Relaxed surfaces of In6Sb6Na (R-3m)

Miller indices refer to the conventional cell with roughly a = 4.6 Å, c = 142.5 Å. A slab's termination, or an adsorbate's site, needn't be the most stable one. Unless it was free, the lattice is the bulk crystal's, which may come from another functional.

A (1 0 -1 28) slab (48 In, 8 Na and 48 Sb atoms), relaxed in r2SCAN+rVV10 with the first 36 atoms held:
104
Lattice="4.6334 0 0 0 60.4419 0 0 0 27.3813" pbc="T T F"
Sb 0 17.171 11.705
In 0 25.638 11.837
In 2.317 53.748 11.8
Sb 2.317 1.774 11.932
Sb 2.317 27.211 12.3
In 0 3.342 12.398
In 2.317 35.667 12.441
In 0 11.821 12.521
Sb 2.317 48.403 12.611
Sb 0 37.384 12.79
Na 2.317 39.362 12.932
Sb 2.317 13.399 12.979
In 2.317 21.862 13.114
In 0 49.971 13.077
Sb 0 58.44 13.209
Sb 0 23.433 13.578
In 0 31.902 13.709
In 2.317 60.011 13.672
Sb 2.317 8.032 13.807
Na 2.317 42.511 13.854
Sb 0 44.489 13.997
Sb 2.317 33.47 14.176
In 0 9.61 14.266
In 2.317 46.206 14.346
In 0 18.089 14.389
Sb 2.317 54.662 14.487
Sb 2.317 19.657 14.855
In 0 56.235 14.949
In 2.317 28.124 14.987
Sb 0 4.26 15.081
Sb 0 29.697 15.449
In 2.317 5.828 15.547
In 0 38.153 15.59
In 2.317 14.307 15.67
Sb 0 50.89 15.76
Sb 2.317 39.87 15.939
Na 2.317 37.205 7.06
Sb 2.317 2.682 7.296
Sb 2.317 28.899 7.587
Sb 0 39.263 7.634
In 0 27.34 8.019
Sb 2.317 49.48 7.998
In 2.317 23.332 8.203
Sb 2.317 15.254 8.332
In 2.317 40.729 8.339
In 0 3.74 8.389
In 0 13.736 8.69
Sb 0 59.478 8.676
Sb 0 24.766 9.11
Sb 0 45.838 9.148
In 0 50.529 9.142
In 2.317 0.553 9.28
Sb 2.317 34.886 9.465
Sb 0 11.128 9.693
In 0 33.276 9.788
Na 0 36.944 9.768
In 2.317 47.313 9.898
Sb 2.317 55.771 9.883
In 2.317 9.544 9.954
Sb 2.317 21.2 10.26
In 2.317 29.313 10.391
In 0 19.651 10.479
In 0 57.333 10.502
Sb 0 5.521 10.606
Na 0 40.038 10.722
Sb 2.317 42.062 10.883
In 2.317 7.01 11.147
Sb 0 30.838 11.057
In 0 43.887 11.094
In 2.317 15.611 11.171
Sb 0 52.19 11.42
Sb 0 15.846 16.128
Na 0 41.846 16.104
Sb 2.317 0.608 16.332
In 2.317 52.487 16.314
In 0 24.204 16.367
Sb 2.317 25.848 16.631
In 2.317 11.793 16.861
In 2.317 34.612 16.865
In 0 2.134 16.969
Na 0 44.856 17.044
In 0 48.453 17
Sb 0 10.205 17.111
Sb 2.317 46.892 17.339
Sb 0 36.161 17.525
In 2.317 20.731 17.566
In 2.317 58.632 17.647
Sb 0 57.066 17.774
In 0 30.849 18.123
Sb 2.317 6.508 18.33
Sb 0 22.204 18.289
In 0 17.542 18.394
In 2.317 41.084 18.542
Sb 2.317 32.413 18.637
In 0 54.459 18.824
In 2.317 27.586 18.855
In 0 8.01 18.954
Sb 0 42.593 19.185
Sb 2.317 52.93 19.155
In 2.317 3.94 19.43
Sb 2.317 18.579 19.517
Sb 0 2.395 19.806
Na 2.317 44.581 19.802
Sb 0 28.669 19.992
